Relaxed surfaces of NaInZn3Te5 (P213)

Miller indices refer to the conventional cell with roughly a = 10.5 Å. A slab's termination, or an adsorbate's site, needn't be the most stable one. Unless it was free, the lattice is the bulk crystal's, which may come from another functional.

A (110) slab (8 In, 8 Na, 40 Te and 24 Zn atoms), relaxed in r2SCAN+rVV10 with the first 34 atoms held:
80
Lattice="10.5459 0 0 0 14.9142 0 0 0 29.4619" pbc="T T F"
Zn 2.051 0.57 11.741
In 3.429 11.186 11.746
Te 6.524 5.601 11.776
Te 5.814 9.814 12.278
Te 7.356 1.267 12.365
Te 3.453 2.573 12.867
In 1.844 4.849 12.867
Te 9.812 8.495 12.867
Na 6.59 13.052 12.867
Zn 8.495 6.331 13.437
Zn 10.153 12.616 13.469
Te 0.734 0 13.905
Zn 9.347 1.728 14.039
Te 1.82 11.186 14.022
Te 3.19 6.955 14.134
Te 10.005 4.317 14.238
Zn 1.199 8.63 14.595
Zn 6.472 10.013 14.867
Te 4.732 14.326 15.224
Te 8.463 11.687 15.328
Zn 4.074 2 15.423
Te 7.092 7.457 15.44
Te 6.007 3.729 15.557
Zn 4.88 6.027 15.993
Zn 3.222 12.311 16.025
Te 8.726 1.155 16.595
Na 1.317 5.591 16.595
Te 4.539 10.148 16.595
In 7.117 13.793 16.595
Te 2.083 2.461 17.097
Te 0.541 8.828 17.184
Zn 7.324 3.159 17.721
In 8.702 7.457 17.716
Te 1.251 13.041 17.685
Te 4.882 6.947 7.824
Te 7.347 0.016 7.859
Te 8.629 4.203 7.894
Te 6.048 11.115 8.011
Zn 6.789 2.542 8.212
Zn 4.324 9.35 8.591
Te 8.894 8.571 8.901
Zn 5.549 13.44 8.939
Te 4.417 2.67 9.12
Zn 3.627 5.082 9.059
In 7.343 6.285 9.139
Na 1.302 13.079 9.306
Te 0.704 1.217 9.613
Te 2.048 9.94 9.651
Te 1.345 5.608 10.213
Zn 7.458 10.389 10.182
In 8.818 0.06 10.26
Zn 0.314 8.039 10.551
Na 9.38 3.575 10.906
Te 9.238 12.269 10.997
Te 4.067 13.81 11.014
Na 3.997 7.471 11.195
Zn 5.649 3.128 11.45
Zn 0.376 0.6 18.012
Na 9.27 11.172 18.267
Te 9.34 4.833 18.448
Te 3.965 6.374 18.465
Na 4.107 0.154 18.556
Zn 5.587 10.604 18.911
In 3.545 3.668 19.202
Te 6.618 13.035 19.249
Zn 2.185 8.254 19.28
Te 5.977 2.512 19.849
Te 7.321 8.702 19.811
Na 6.575 5.564 20.156
Te 9.69 1.058 20.342
In 2.07 12.358 20.323
Zn 8.9 13.561 20.403
Zn 0.276 5.203 20.523
Te 3.622 10.071 20.561
Zn 9.597 9.292 20.871
Zn 1.516 1.186 21.25
Te 0.775 7.527 21.451
Te 2.074 3.713 21.603
Te 10.155 11.696 21.638
Te 3.356 14.44 21.568

A (210) slab (12 In, 12 Na, 60 Te and 36 Zn atoms), relaxed in r2SCAN+rVV10:
120
Lattice="10.5459 0 0 0 23.5813 0 0 0 29.6252" pbc="T T F"
Te 4.8 22.767 7.15
Te 0.473 21.174 7.412
Te 8.829 16.639 7.464
Te 4.738 3.429 7.674
Zn 3.55 1.09 8.15
In 9.398 19.152 8.339
Te 2.992 10.659 8.624
Te 8.952 4.677 9.027
Zn 4.253 5.612 9.005
Te 5.953 7.467 9.014
In 6.964 2.862 9.194
Te 1.277 1.37 9.45
Na 6.504 17.011 9.537
Zn 1.626 20.349 9.487
Zn 5.6 22.198 9.469
Na 9.208 22.766 9.487
Zn 10.221 16.115 9.591
Te 2.023 15.029 9.685
Te 7.189 11.023 9.885
Te 7.242 20.143 9.968
Zn 4.831 9.639 10.092
Te 1.994 5.747 10.24
Zn 2.233 12.466 10.22
Zn 0.335 3.637 10.531
Na 1.359 8.993 10.544
Zn 7.451 6.218 10.739
Te 6.6 0.755 10.886
Te 0.474 18.482 10.879
Na 3.782 2.917 11.002
Zn 6.635 13.249 10.985
Te 3.493 21.307 10.98
Te 8.408 15.045 11.456
Zn 9.12 20.076 11.809
In 1.823 23.409 11.751
Te 9.309 7.626 12.046
In 8.675 10.385 12.131
Zn 2.975 15.508 12.072
Te 4.38 13.245 12.159
Te 4.663 17.573 12.164
Te 0.546 11.815 12.309
Te 5.866 4.828 12.501
In 3.472 6.357 12.563
Zn 8.524 1.032 12.735
Te 4.05 9.068 12.66
Te 9.986 22.425 12.818
Te 9.791 3.294 12.851
In 7.022 16.595 13.334
Zn 4.067 19.919 13.265
Te 3.133 1.407 13.665
Zn 1.987 10.297 13.865
Te 5.968 21.581 13.865
Te 1.135 15.612 14.041
Te 8.614 18.777 14.035
Na 6.604 7.752 14.076
Na 9.168 13.593 14.247
Zn 10.162 7.1 14.491
Zn 5.569 12.807 14.475
Zn 1.17 2.938 14.573
Te 7.357 10.82 14.612
Te 1.82 5.552 14.673
Te 7.093 1.523 14.952
Te 2.084 19.836 15.013
Zn 6.443 4.137 15.052
Zn 4.889 23.555 15.134
Zn 0.296 17.848 15.15
Na 3.895 17.063 15.378
Na 1.331 22.904 15.549
Te 3.341 11.878 15.59
Te 6.408 15.044 15.585
Te 0.695 9.075 15.761
Zn 7.26 20.359 15.761
Te 8.406 5.668 15.96
In 1.749 14.061 16.291
Zn 9.339 10.736 16.361
Te 4.518 3.78 16.774
Te 4.713 8.23 16.807
Zn 3.251 6.042 16.89
Te 9.323 21.588 16.965
In 8.745 0.717 17.062
Te 0.593 2.246 17.124
Te 5.819 18.841 17.317
Te 9.936 13.083 17.461
Te 9.653 17.411 17.466
In 3.402 20.271 17.494
Zn 8.248 15.148 17.553
Te 4.036 23.029 17.58
Zn 3.847 10.579 17.816
In 7.096 7.247 17.874
Te 3.135 15.611 18.169
Na 9.055 4.158 18.623
Te 8.766 9.349 18.646
Zn 1.362 17.407 18.64
Te 1.327 6.319 18.739
Te 5.747 12.174 18.747
Zn 2.178 0.856 18.886
Zn 5.608 3.438 19.094
Na 6.632 21.663 19.081
Te 7.267 1.328 19.386
Zn 7.506 18.189 19.405
Zn 10.103 21.017 19.533
Te 1.969 10.513 19.658
Te 1.916 19.633 19.74
Te 7.295 15.627 19.94
Zn 4.948 14.541 20.034
Na 3.936 7.89 20.139
Zn 6.899 10.306 20.138
Na 1.231 13.645 20.089
Te 6.55 5.705 20.176
Zn 0.327 8.458 20.157
In 1.691 4.213 20.431
Zn 9.526 1.463 20.62
Te 3.679 2.398 20.599
Te 0.68 23.189 20.611
Te 8.265 19.996 21.001
In 4.125 11.503 21.286
Zn 8.823 5.984 21.475
Te 10.011 3.646 21.951
Te 5.746 9.481 22.213
Te 3.556 14.017 22.161
Te 10.073 7.888 22.475

A (201) slab (12 In, 12 Na, 60 Te and 36 Zn atoms), relaxed in r2SCAN+rVV10 with the first 64 atoms held:
120
Lattice="10.5459 0 0 0 23.5813 0 0 0 31.1609" pbc="T T F"
Te 10.005 9.245 11.979
Zn 0.393 21.068 12.031
Te 7.092 12.604 12.126
In 3.429 0.825 12.159
Te 4.539 15.522 12.371
Te 1.251 18.612 12.491
Na 6.59 2.949 12.632
Zn 9.347 6.727 12.609
Na 3.956 20.634 12.634
Te 0.734 5.044 13.028
Zn 4.88 11.422 13.103
Te 5.814 23.273 13.098
Zn 10.153 2.727 13.342
Te 0.541 14.457 13.347
Te 6.007 9.104 13.417
Zn 4.074 7.422 13.836
Na 1.317 11.199 13.812
Na 9.229 17.096 13.81
Te 6.524 19.118 13.954
Te 9.812 22.208 14.073
Te 1.82 1.544 14.318
In 8.702 13.324 14.286
Zn 5.666 16.662 14.414
Te 4.732 4.903 14.466
Te 8.726 6.991 15.215
In 1.844 18.749 15.226
Te 2.083 8.389 15.278
Te 4.022 12.528 15.344
Zn 8.495 20.336 15.298
Te 8.463 2.433 15.399
Zn 6.472 0.699 15.491
Zn 2.051 14.334 15.511
Zn 7.324 9.248 15.649
Zn 1.199 22.882 15.67
Te 9.295 11.054 15.817
Te 3.19 21.148 15.762
Zn 3.222 3.246 15.863
In 7.117 4.832 15.935
Te 7.356 15.192 15.883
Te 3.453 16.59 15.946
Zn 0.393 6.919 16.747
Te 10.005 18.678 16.695
Te 7.092 22.037 16.843
In 3.429 10.257 16.875
Te 4.539 1.373 17.088
Te 1.251 4.463 17.207
Na 6.59 12.382 17.348
Zn 9.347 16.159 17.325
Na 3.956 6.485 17.351
Te 0.734 14.477 17.744
Te 5.814 9.125 17.814
Zn 4.88 20.855 17.819
Te 0.541 0.308 18.063
Zn 10.153 12.159 18.058
Te 6.007 18.537 18.133
Na 9.229 2.947 18.526
Na 1.317 20.632 18.529
Zn 4.074 16.855 18.552
Te 6.524 4.969 18.67
Te 9.812 8.059 18.789
Te 1.82 10.977 19.035
In 8.702 22.757 19.002
Zn 5.666 2.513 19.13
Te 4.732 14.336 19.182
Te 6.86 3.716 7.322
Te 0.484 5.049 8.494
Te 6.057 23.27 8.644
Zn 5.48 2.193 8.776
Te 6.797 9.654 8.971
Na 9.068 7.578 9.053
Te 10.101 12.66 9.136
Na 1.21 1.957 9.19
In 8.584 4.018 9.403
Zn 4.354 21.728 9.703
Te 4.85 19.168 9.819
Zn 8.525 11.022 10.291
Te 8.908 21.068 10.318
Te 2.051 22.576 10.542
Te 3.871 3.108 10.62
Te 8.68 16.602 10.627
Zn 1.804 4.991 10.697
Zn 6.133 8.022 10.754
Zn 7.469 23.218 10.917
Te 9.189 1.737 11.048
In 2.008 9.308 11.04
Te 3.252 11.743 11.04
Te 3.575 7.093 11.101
Zn 0.929 13.033 11.151
In 7.355 18.955 11.213
Te 7.344 5.743 11.341
Zn 6.855 15.108 11.377
Zn 3.566 17.751 11.563
Zn 8.839 5.83 19.598
Zn 1.582 8.473 19.784
Te 2.071 17.839 19.82
In 2.082 4.626 19.947
Zn 6.202 10.548 20.01
Te 8.525 11.839 20.12
In 7.281 14.273 20.121
Te 8.847 16.488 20.06
Te 3.916 21.844 20.113
Zn 2.196 0.363 20.243
Zn 0.86 15.559 20.407
Te 3.407 6.979 20.534
Zn 7.077 18.59 20.464
Te 9.144 20.474 20.541
Te 7.324 1.005 20.619
Te 3.635 2.513 20.842
Zn 3.252 12.56 20.87
Te 10.123 4.413 21.342
Zn 9.627 1.854 21.458
In 3.311 19.564 21.758
Te 4.828 10.921 22.025
Na 6.483 21.625 21.971
Na 3.795 16.004 22.108
Te 1.524 13.927 22.19
Zn 0.207 21.388 22.384
Te 0.784 0.311 22.517
Te 5.757 18.532 22.667
Te 1.587 19.865 23.838

A (201) slab (20 In, 20 Na, 100 Te and 60 Zn atoms), relaxed in r2SCAN+rVV10 with the first 64 atoms held:
200
Lattice="10.5459 0 0 0 23.5813 0 0 0 40.5934" pbc="T T F"
Zn 0.393 6.919 16.747
Te 10.005 18.678 16.695
Te 7.092 22.037 16.843
In 3.429 10.257 16.875
Te 4.539 1.373 17.088
Te 1.251 4.463 17.207
Na 6.59 12.382 17.348
Zn 9.347 16.159 17.325
Na 3.956 6.485 17.351
Te 0.734 14.477 17.744
Te 5.814 9.125 17.814
Zn 4.88 20.855 17.819
Te 0.541 0.308 18.063
Zn 10.153 12.159 18.058
Te 6.007 18.537 18.133
Na 9.229 2.947 18.526
Na 1.317 20.632 18.529
Zn 4.074 16.855 18.552
Te 6.524 4.969 18.67
Te 9.812 8.059 18.789
Te 1.82 10.977 19.035
In 8.702 22.757 19.002
Zn 5.666 2.513 19.13
Te 4.732 14.336 19.182
In 1.844 4.6 19.942
Te 8.726 16.424 19.931
Zn 8.495 6.187 20.014
Te 2.083 17.822 19.994
Te 8.463 11.866 20.115
Te 4.022 21.96 20.06
Zn 2.051 0.185 20.228
Zn 6.472 10.132 20.207
Zn 1.199 8.733 20.386
Zn 7.324 18.68 20.366
Te 3.19 6.999 20.478
Te 9.295 20.486 20.533
Te 7.356 1.043 20.599
Zn 3.222 12.678 20.579
Te 3.453 2.441 20.662
In 7.117 14.265 20.651
Te 10.005 4.529 21.411
Zn 0.393 16.352 21.463
Te 7.092 7.888 21.559
In 3.429 19.69 21.592
Te 4.539 10.806 21.804
Te 1.251 13.896 21.923
Zn 9.347 2.01 22.042
Na 3.956 15.918 22.067
Na 6.59 21.814 22.065
Te 0.734 0.328 22.46
Zn 4.88 6.706 22.536
Te 5.814 18.557 22.53
Te 6.007 4.388 22.849
Te 0.541 9.74 22.78
Zn 10.153 21.592 22.774
Na 1.317 6.483 23.245
Na 9.229 12.38 23.243
Zn 4.074 2.706 23.268
Te 6.524 14.402 23.386
Te 9.812 17.492 23.506
In 8.702 8.608 23.718
Zn 5.666 11.946 23.847
Te 1.82 20.409 23.751
Te 4.732 0.187 23.898
Te 6.858 3.851 7.343
Te 0.507 5.123 8.545
Te 6.038 23.35 8.598
Zn 5.514 2.279 8.777
Te 6.77 9.626 8.99
Na 9.109 7.649 9.066
Te 10.141 12.697 9.089
Na 1.263 2.021 9.185
In 8.583 4.128 9.423
Te 4.863 19.278 9.747
Zn 4.352 21.829 9.737
Zn 8.531 11.061 10.162
Te 8.927 21.098 10.23
Te 3.908 3.19 10.627
Te 8.613 16.579 10.582
Te 2.06 22.669 10.591
Zn 1.828 5.076 10.746
Zn 7.519 23.268 10.806
Zn 6.255 8.118 10.937
Te 9.219 1.793 10.985
Te 3.615 7.132 11.05
Te 3.268 11.777 11.024
In 2.034 9.346 11.09
Zn 0.932 13.03 11.143
In 7.358 18.979 11.107
Zn 6.754 15.126 11.386
Te 7.435 5.791 11.452
Zn 3.627 17.872 11.499
Te 9.995 9.279 11.914
Zn 0.326 21.116 11.993
Te 7.13 12.604 12.06
In 3.469 0.93 12.187
Te 4.4 15.572 12.288
Te 1.341 18.684 12.468
Na 6.585 2.972 12.6
Zn 9.507 6.75 12.678
Na 3.985 20.82 12.818
Te 5.893 23.339 13.005
Te 0.866 5.065 13.131
Zn 4.908 11.519 13.073
Zn 10.17 2.763 13.258
Te 0.559 14.424 13.342
Te 5.911 9.124 13.492
Zn 3.994 7.323 13.745
Na 9.213 17.088 13.682
Te 6.529 19.13 13.852
Na 1.311 11.242 13.977
Te 9.777 22.198 14.074
Te 1.797 1.536 14.326
In 8.666 13.344 14.253
Zn 5.607 16.709 14.383
Te 4.726 4.879 14.485
Te 8.748 6.988 15.247
In 1.836 18.76 15.233
Te 2.088 8.383 15.267
Zn 8.458 20.309 15.283
Te 8.48 2.438 15.358
Te 4.05 12.537 15.365
Zn 6.476 0.697 15.468
Zn 2.06 14.324 15.519
Zn 7.387 9.205 15.69
Zn 1.152 22.877 15.665
Te 9.27 11.082 15.814
Te 7.341 15.229 15.841
Te 3.161 21.16 15.807
Zn 3.201 3.229 15.868
In 7.127 4.819 15.93
Te 3.44 16.595 15.951
Te 8.713 2.27 24.643
In 1.854 14.046 24.664
Zn 8.474 15.636 24.725
Te 2.068 3.636 24.752
Te 3.997 7.783 24.779
Te 8.434 21.286 24.786
Zn 2.114 9.66 24.903
Zn 6.425 19.57 24.929
Zn 7.332 4.541 25.075
Zn 1.203 18.168 25.125
Te 9.323 6.328 25.229
Te 3.207 16.427 25.235
Te 7.361 10.482 25.327
Te 3.475 11.877 25.346
Zn 3.185 22.138 25.31
In 7.109 0.105 25.36
Te 9.999 13.986 26.108
Zn 0.334 2.156 26.21
In 3.393 5.522 26.34
Te 7.07 17.329 26.267
Te 4.504 20.248 26.519
Na 6.584 7.623 26.617
Te 1.256 23.316 26.741
Zn 9.267 11.542 26.849
Na 3.94 1.777 26.911
Te 0.638 9.741 27.101
Te 5.831 4.441 27.251
Zn 4.897 16.102 27.336
Zn 10.181 7.347 27.521
Te 6.139 13.8 27.462
Te 0.62 19.107 27.588
Na 9.258 21.626 27.775
Zn 4.234 12.115 27.915
Na 1.312 15.893 27.994
Te 6.614 0.181 28.126
Te 9.673 3.293 28.306
In 8.742 17.935 28.407
Te 1.857 6.261 28.533
Zn 5.599 21.33 28.6
Te 4.722 9.587 28.68
Zn 8.899 0.993 29.095
Te 2.162 13.074 29.141
Zn 1.481 3.739 29.207
Zn 6.205 5.836 29.45
In 7.307 9.519 29.504
Te 8.888 11.733 29.544
In 2.085 23.467 29.486
Te 8.541 7.088 29.569
Te 3.946 17.072 29.608
Zn 0.982 10.747 29.656
Zn 7.101 13.789 29.848
Zn 2.246 19.178 29.788
Te 3.34 2.286 30.012
Te 9.181 15.675 29.966
Te 7.333 19.777 30.003
Zn 3.258 7.804 30.432
Te 3.654 21.348 30.364
Te 10.136 23.168 30.847
Zn 9.625 20.617 30.856
In 3.31 14.737 31.17
Na 6.536 16.844 31.408
Te 4.868 6.168 31.504
Na 3.836 11.216 31.528
Te 1.497 9.239 31.604
Zn 0.242 16.586 31.817
Te 5.78 13.742 32.048
Te 0.765 19.096 31.995
Te 1.586 15.014 33.251

A (311) slab (16 In, 16 Na, 80 Te and 48 Zn atoms), relaxed in r2SCAN+rVV10 with the first 78 atoms held:
160
Lattice="14.9142 0 0 7.4571 24.7323 0 0 0 29.578" pbc="T T F"
Te 12.453 19.546 11.762
Zn 17.517 21.001 12.335
Te 7.457 5.193 12.407
Na 11.186 10.12 12.446
Te 7.457 15.113 12.36
Te 17.553 10.154 12.503
Zn 4.331 1.461 12.589
Zn 6.887 17.631 12.629
Zn 8.583 7.603 12.821
Zn 12.914 21.909 12.849
In 16.035 4.159 12.921
In 17.522 16.525 12.921
Te 12.557 0.763 13.082
Zn 13.742 14.687 13.075
Te 11.186 15.47 13.392
Te 15.503 22.369 13.359
Te 1.856 1.519 13.51
Zn 11.756 3.229 13.589
Te 3.227 5.879 13.599
Te 13.543 12.065 13.584
Zn 13.186 7.422 13.849
Te 6.419 8.681 13.769
Zn 6.855 11.24 13.809
Te 19.681 21.047 13.769
Zn 8.888 21.737 13.821
In 11.186 18.215 13.877
Na 9.32 0.562 14.035
Na 16.78 12.928 14.035
Na 14.914 19.11 14.038
Te 8.547 19.132 14.101
Zn 17.212 8.281 14.335
Te 13.759 4.845 14.377
Te 9.33 11.913 14.44
Te 19.798 17.211 14.377
Te 6.19 1.342 14.514
Te 10.597 7.522 14.528
Te 15.416 15.953 14.679
Te 11.186 22.611 14.655
In 7.457 3.821 14.833
Zn 19.815 23.434 14.781
Te 4.996 12.801 14.941
Te 14.914 8.368 15.54
Zn 10.06 14.256 15.515
Na 3.729 3.375 15.626
Te 7.457 23.181 15.586
Te 10.095 3.409 15.683
Zn 14.344 10.886 15.809
Zn 19.245 19.449 15.769
Zn 1.126 0.858 16.001
Zn 5.457 15.164 16.029
In 10.065 9.78 16.101
In 16.035 22.146 16.101
Zn 6.285 7.942 16.255
Te 12.557 18.75 16.262
Te 8.046 15.624 16.539
Te 3.729 8.724 16.572
Te 16.77 19.507 16.69
Te 6.086 5.319 16.764
Zn 11.756 21.216 16.768
Te 18.141 23.866 16.778
Te 13.876 1.935 16.949
Te 12.224 14.302 16.949
Zn 5.729 0.677 17.028
Zn 14.312 4.495 16.988
Zn 16.345 14.992 17.001
In 3.729 11.469 17.057
Na 9.323 6.183 17.214
Na 7.457 12.365 17.217
Na 9.32 18.549 17.214
Te 16.004 12.387 17.28
Zn 9.755 1.536 17.515
Te 1.873 5.168 17.619
Te 12.341 10.466 17.557
Te 13.759 22.832 17.557
Te 3.14 0.777 17.708
Te 6.19 19.329 17.693
Te 18.643 15.866 17.834
Te 7.959 9.208 17.859
Te 7.137 21.902 7.42
Te 11.122 10.102 7.577
Na 9.244 14.184 7.991
Te 6.114 14.744 8.069
Zn 21.894 24.303 8.092
Te 1.945 0.622 8.235
Te 12.498 1.23 8.62
Zn 12.521 11.789 8.942
Te 15.091 11.747 9.036
Te 10.131 16.933 9.203
Na 18.71 16.746 9.355
In 7.412 16.72 9.487
Zn 11.629 8.615 9.65
Zn 20.858 21.523 9.622
Zn 2.449 2.7 9.684
Te 4.832 7.334 9.665
In 8.927 10.713 9.701
Zn 13.015 3.299 10.043
Te 18.347 22.106 10.026
Te 15.421 4.353 10.146
Zn 15.815 13.978 10.181
Te 9.206 8.033 10.328
In 10.041 23.546 10.25
Te 10.682 12.779 10.486
Te 13.772 15.447 10.479
Te 5.91 18.808 10.457
Te 4.784 3.052 10.556
Zn 5.87 13.938 10.558
In 11.016 0.05 10.77
Na 16.915 7.303 10.828
Na 9.18 19.636 10.814
Te 8.463 1.067 10.912
Te 6.452 11.397 10.975
Na 14.848 0.878 11.072
Te 12.576 23.865 11.058
Te 13.621 8.121 11.229
Zn 9.829 15.295 11.211
Zn 14.328 17.85 11.159
Te 16.78 18.622 11.195
Zn 9.072 3.449 11.287
Te 11.311 4.669 11.344
Te 18.11 14.262 11.293
Zn 4.937 9.156 11.39
Zn 4.841 5.499 11.472
Te 7.843 22.467 11.491
In 14.938 10.603 11.626
Zn 16.586 7.772 18.046
Zn 12.552 16.694 18.042
In 7.388 21.808 17.978
Te 12.552 6.105 18.199
Zn 11.209 12.61 18.543
Te 7.446 1.672 18.69
Na 18.534 21.31 18.842
Te 10.04 21.444 18.886
Te 14.98 16.251 18.951
Zn 6.675 4.119 19.119
Zn 16.822 18.074 19.094
In 2.77 3.108 19.406
Te 5.146 11.799 19.376
In 8.595 15.252 19.364
Zn 13.746 1.934 19.506
Zn 12.991 8.559 19.541
Zn 4.935 14.287 19.468
In 10.93 4.524 19.726
Zn 9.355 8.061 19.869
Te 10.673 17.112 19.927
Te 20.952 23.417 19.881
Te 11.166 1.846 19.951
Te 15.5 8.823 20.043
Te 9.221 12.646 20.001
Zn 5.568 18.321 20.246
Zn 9.404 19.321 20.271
Na 9.097 24.416 20.262
Te 8.538 5.626 20.418
Na 15.284 5.757 20.47
Te 4.776 4.206 20.843
Te 6.35 15.89 20.899
Te 18.164 19.163 20.969
Te 15.548 2.566 21.173
Te 11.161 9.037 21.243
Zn 6.619 21.434 21.218
Te 7.552 19.347 22.052

A (201) slab (12 In, 12 Na, 60 Te and 36 Zn atoms), relaxed in r2SCAN+rVV10 with the first 64 atoms held:
120
Lattice="10.5459 0 0 0 23.5813 0 0 0 31.3521" pbc="T T F"
Zn 0.393 11.636 12.126
Te 10.005 23.394 12.075
Te 7.092 3.172 12.222
In 3.429 14.973 12.255
Te 4.539 6.09 12.467
Te 1.251 9.18 12.586
Na 3.956 11.202 12.73
Na 6.59 17.098 12.728
Zn 9.347 20.875 12.705
Te 0.734 19.193 13.123
Zn 4.88 1.99 13.199
Te 5.814 13.841 13.193
Te 0.541 5.024 13.443
Zn 10.153 16.875 13.437
Te 6.007 23.253 13.512
Na 1.317 1.767 13.908
Na 9.229 7.663 13.906
Zn 4.074 21.571 13.931
Te 6.524 9.686 14.05
Te 9.812 12.775 14.169
In 8.702 3.892 14.381
Te 1.82 15.693 14.414
Zn 5.666 7.229 14.51
Te 4.732 19.052 14.561
In 1.844 9.317 15.322
Te 8.726 21.14 15.311
Te 4.022 3.095 15.439
Zn 8.495 10.903 15.394
Te 2.083 22.538 15.374
Te 8.463 16.582 15.494
Zn 2.051 4.901 15.607
Zn 6.472 14.848 15.586
Zn 7.324 23.397 15.745
Zn 1.199 13.45 15.766
Te 9.295 1.621 15.913
Te 3.19 11.715 15.858
Te 7.356 5.76 15.979
Te 3.453 7.157 16.041
Zn 3.222 17.395 15.958
In 7.117 18.981 16.03
Te 10.005 9.245 16.791
Zn 0.393 21.068 16.843
Te 7.092 12.604 16.938
In 3.429 0.825 16.971
Te 4.539 15.522 17.183
Te 1.251 18.612 17.303
Na 6.59 2.949 17.444
Zn 9.347 6.727 17.421
Na 3.956 20.634 17.446
Te 0.734 5.044 17.84
Zn 4.88 11.422 17.915
Te 5.814 23.273 17.909
Zn 10.153 2.727 18.153
Te 6.007 9.104 18.229
Te 0.541 14.457 18.159
Zn 4.074 7.422 18.647
Na 1.317 11.199 18.624
Na 9.229 17.096 18.622
Te 6.524 19.118 18.766
Te 9.812 22.208 18.885
Te 1.82 1.544 19.13
In 8.702 13.324 19.097
Zn 5.666 16.662 19.226
Te 4.732 4.903 19.278
Te 7.04 17.714 7.449
Te 1.289 23.063 7.87
Zn 0.558 1.717 8.422
Te 0.587 18.997 8.622
Te 6.071 13.813 8.743
Zn 5.543 16.341 8.921
Na 9.323 21.488 9.186
Te 10.017 3.711 9.419
Na 1.267 16.061 9.366
In 8.633 18.144 9.639
Zn 4.371 12.285 9.799
Te 4.853 9.706 9.903
Te 8.921 11.624 10.401
Te 2.069 13.111 10.646
In 1.928 23.224 10.625
Te 8.681 7.203 10.737
Te 3.944 17.251 10.757
Zn 1.913 19.277 10.816
Zn 7.471 13.786 11.021
Zn 9.039 1.925 11.066
Te 3.266 2.171 11.078
Te 9.236 15.802 11.194
Te 7.392 20.088 11.235
Te 3.66 21.239 11.249
Zn 1.244 3.691 11.339
In 7.336 9.574 11.322
Zn 6.839 5.733 11.469
Zn 3.554 8.329 11.653
Zn 8.827 19.969 19.699
Zn 1.567 22.565 19.883
Zn 6.517 1.025 20.013
In 2.063 18.724 20.03
Te 8.933 7.059 20.103
Te 2.119 8.21 20.117
Te 3.963 12.495 20.158
Te 8.539 2.546 20.274
Zn 3.766 2.792 20.286
Zn 2.198 14.512 20.331
Zn 7.186 9.02 20.536
Te 9.217 11.047 20.595
Te 3.408 21.095 20.615
In 7.201 5.074 20.727
Te 7.342 15.187 20.706
Te 3.648 16.674 20.951
Te 10.126 18.591 21.449
Zn 9.644 16.013 21.553
In 3.36 10.153 21.713
Te 4.744 1.005 21.933
Na 6.54 12.237 21.986
Na 4.05 6.81 22.166
Zn 0.27 11.956 22.431
Te 0.798 14.485 22.609
Te 5.86 9.3 22.73
Zn 5.831 2.999 22.93
Te 6.562 5.235 23.482
Te 1.767 10.584 23.903
